Relaxed surfaces of ZrTa3C4 (R-3m)

Miller indices refer to the conventional cell with roughly a = 3.2 Å, c = 31.3 Å. A slab's termination, or an adsorbate's site, needn't be the most stable one. Unless it was free, the lattice is the bulk crystal's, which may come from another functional.

A (01-18) slab (16 C, 12 Ta and 4 Zr atoms), relaxed in RPBE:
32
Lattice="3.2147 0 0 0 12.8732 0 0 0 21.9419" pbc="T T F"
C 0 3.123 7.462
C 0 6.577 7.531
C 0 12.847 7.544
Zr 1.607 4.86 7.561
C 0 9.701 7.562
Ta 1.607 1.563 7.681
Ta 1.607 8.126 7.743
Ta 1.607 11.275 7.757
C 1.607 1.555 9.748
C 1.607 4.921 9.785
C 1.607 8.092 9.799
C 1.607 11.268 9.827
Zr 0 3.259 9.855
Ta 0 6.469 9.882
Ta 0 9.69 9.928
Ta 0 12.849 9.901
Ta 1.607 4.898 12.041
Ta 1.607 8.057 12.014
Zr 1.607 1.615 12.087
C 0 6.479 12.115
C 0 9.655 12.143
Ta 1.607 11.278 12.06
C 0 3.319 12.194
C 0 12.826 12.157
Ta 0 6.472 14.185
Ta 0 9.62 14.199
Ta 0 3.311 14.261
Zr 0 0.014 14.381
C 1.607 4.9 14.398
C 1.607 8.046 14.38
C 1.607 11.17 14.411
C 1.607 1.751 14.48

A (01-18) slab with CO added as an adsorbate (33 C, 1 O, 24 Ta and 8 Zr atoms), relaxed in RPBE with the first 32 atoms held:
66
Lattice="6.4295 0 0 0 12.8732 0 0 0 21.9419" pbc="T T F"
C 0 3.123 6.212
C 3.215 3.123 6.212
Zr 1.607 4.86 6.311
Zr 4.822 4.86 6.311
C 0 6.577 6.281
C 3.215 6.577 6.281
C 0 9.701 6.312
C 3.215 9.701 6.312
C 0 12.847 6.294
C 3.215 12.847 6.294
Ta 1.607 1.563 6.431
Ta 4.822 1.563 6.431
Ta 1.607 8.126 6.493
Ta 4.822 8.126 6.493
Ta 1.607 11.275 6.507
Ta 4.822 11.275 6.507
C 1.607 1.555 8.498
C 4.822 1.555 8.498
C 1.607 4.921 8.535
C 4.822 4.921 8.535
C 1.607 8.092 8.549
C 4.822 8.092 8.549
Zr 0 3.259 8.605
Zr 3.215 3.259 8.605
Ta 0 6.469 8.632
Ta 3.215 6.469 8.632
C 1.607 11.268 8.577
C 4.822 11.268 8.577
Ta 0 9.69 8.678
Ta 3.215 9.69 8.678
Ta 0 12.849 8.651
Ta 3.215 12.849 8.651
Zr 1.606 1.615 10.832
Zr 4.824 1.615 10.832
Ta 1.579 4.918 10.811
Ta 4.85 4.918 10.812
C 0 6.478 10.812
Ta 1.573 8.037 10.781
Ta 4.857 8.037 10.781
Ta 1.603 11.282 10.802
Ta 4.827 11.282 10.802
C 0 3.321 10.939
C 3.215 3.329 10.936
C 3.215 6.484 10.863
C 3.215 9.647 10.887
C 0 9.659 10.891
C 0 12.831 10.903
C 3.215 12.826 10.898
Ta 3.214 6.474 12.931
Ta 0 9.638 12.945
Ta 3.214 9.623 12.939
Ta 0 3.289 13.007
Ta 3.215 3.315 13.002
Ta 0 6.47 13.029
Zr 0 0.015 13.128
Zr 3.215 0.015 13.124
C 1.624 4.884 13.148
C 4.805 4.884 13.148
C 1.62 8.061 13.124
C 4.809 8.061 13.124
C 1.606 1.748 13.227
C 4.823 1.748 13.227
C 1.607 11.175 13.156
C 4.822 11.175 13.156
C 6.423 6.445 15.232
O 6.417 6.425 16.385

A (01-18) slab with CO added as an adsorbate (33 C, 1 O, 24 Ta and 8 Zr atoms), relaxed in RPBE with the first 32 atoms held:
66
Lattice="6.4295 0 0 0 12.8732 0 0 0 21.9419" pbc="T T F"
C 0 3.123 6.212
C 3.215 3.123 6.212
Zr 1.607 4.86 6.311
Zr 4.822 4.86 6.311
C 0 6.577 6.281
C 3.215 6.577 6.281
C 0 9.701 6.312
C 3.215 9.701 6.312
C 0 12.847 6.294
C 3.215 12.847 6.294
Ta 1.607 1.563 6.431
Ta 4.822 1.563 6.431
Ta 1.607 8.126 6.493
Ta 4.822 8.126 6.493
Ta 1.607 11.275 6.507
Ta 4.822 11.275 6.507
C 1.607 1.555 8.498
C 4.822 1.555 8.498
C 1.607 4.921 8.535
C 4.822 4.921 8.535
C 1.607 8.092 8.549
C 4.822 8.092 8.549
Zr 0 3.259 8.605
Zr 3.215 3.259 8.605
Ta 0 6.469 8.632
Ta 3.215 6.469 8.632
C 1.607 11.268 8.577
C 4.822 11.268 8.577
Ta 0 9.69 8.678
Ta 3.215 9.69 8.678
Ta 0 12.849 8.651
Ta 3.215 12.849 8.651
Ta 1.607 8.074 10.745
Zr 1.607 1.621 10.809
Zr 4.822 1.617 10.844
Ta 1.607 4.894 10.785
Ta 4.822 4.891 10.776
Ta 4.822 8.069 10.752
Ta 1.607 11.273 10.802
Ta 4.822 11.283 10.796
C -0.001 3.328 10.929
C 3.215 3.328 10.929
C 3.217 6.485 10.857
C 6.428 6.485 10.857
C 3.217 9.658 10.887
C 6.427 9.658 10.887
C 0.003 12.823 10.899
C 3.212 12.823 10.899
Ta 0.007 6.489 12.923
Ta 3.208 6.489 12.923
Ta 0.005 9.593 12.939
Ta 3.21 9.593 12.939
Ta 3.294 3.404 12.994
Ta 6.35 3.404 12.994
C 1.608 8.048 13.132
C 4.822 8.05 13.131
Zr 3.255 12.797 13.108
Zr 6.389 12.797 13.108
C 4.822 1.77 13.243
C 1.607 4.9 13.18
C 4.822 4.91 13.152
C 1.607 11.166 13.166
C 4.822 11.176 13.163
C 1.607 1.782 13.638
C 1.61 1.717 14.962
O 1.613 1.649 16.151

A (01-18) slab with CO added as an adsorbate (33 C, 1 O, 24 Ta and 8 Zr atoms), relaxed in RPBE with the first 32 atoms held:
66
Lattice="6.4295 0 0 0 12.8732 0 0 0 21.9419" pbc="T T F"
C 0 3.123 6.212
C 3.215 3.123 6.212
Zr 1.607 4.86 6.311
Zr 4.822 4.86 6.311
C 0 6.577 6.281
C 3.215 6.577 6.281
C 0 9.701 6.312
C 3.215 9.701 6.312
C 0 12.847 6.294
C 3.215 12.847 6.294
Ta 1.607 1.563 6.431
Ta 4.822 1.563 6.431
Ta 1.607 8.126 6.493
Ta 4.822 8.126 6.493
Ta 1.607 11.275 6.507
Ta 4.822 11.275 6.507
C 1.607 1.555 8.498
C 4.822 1.555 8.498
C 1.607 4.921 8.535
C 4.822 4.921 8.535
C 1.607 8.092 8.549
C 4.822 8.092 8.549
Zr 0 3.259 8.605
Zr 3.215 3.259 8.605
Ta 0 6.469 8.632
Ta 3.215 6.469 8.632
C 1.607 11.268 8.577
C 4.822 11.268 8.577
Ta 0 9.69 8.678
Ta 3.215 9.69 8.678
Ta 0 12.849 8.651
Ta 3.215 12.849 8.651
Zr 1.599 1.608 10.846
Zr 4.83 1.608 10.846
Ta 1.606 4.896 10.788
Ta 4.824 4.896 10.788
Ta 1.605 8.063 10.758
Ta 4.824 8.063 10.758
Ta 1.597 11.29 10.817
Ta 4.833 11.29 10.817
C 0 3.322 10.936
C 3.215 3.323 10.937
C 0 6.481 10.86
C 3.215 6.482 10.859
C 0 9.659 10.89
C 3.215 9.658 10.887
C 0 12.829 10.88
C 3.215 12.827 10.909
Ta 0 6.477 12.931
Ta 3.215 6.474 12.93
Ta 0 9.617 12.946
Ta 3.215 9.618 12.942
Ta 3.215 3.314 13.005
Ta 6.429 3.327 13.005
Zr 3.215 0.01 13.133
C 1.607 4.906 13.148
C 4.822 4.906 13.147
C 1.607 8.047 13.131
C 4.822 8.047 13.132
Zr 0.001 0.021 13.197
C 1.615 1.766 13.229
C 4.814 1.765 13.23
C 1.612 11.165 13.153
C 4.818 11.166 13.154
C 0.044 0.346 15.591
O 0.077 0.577 16.715
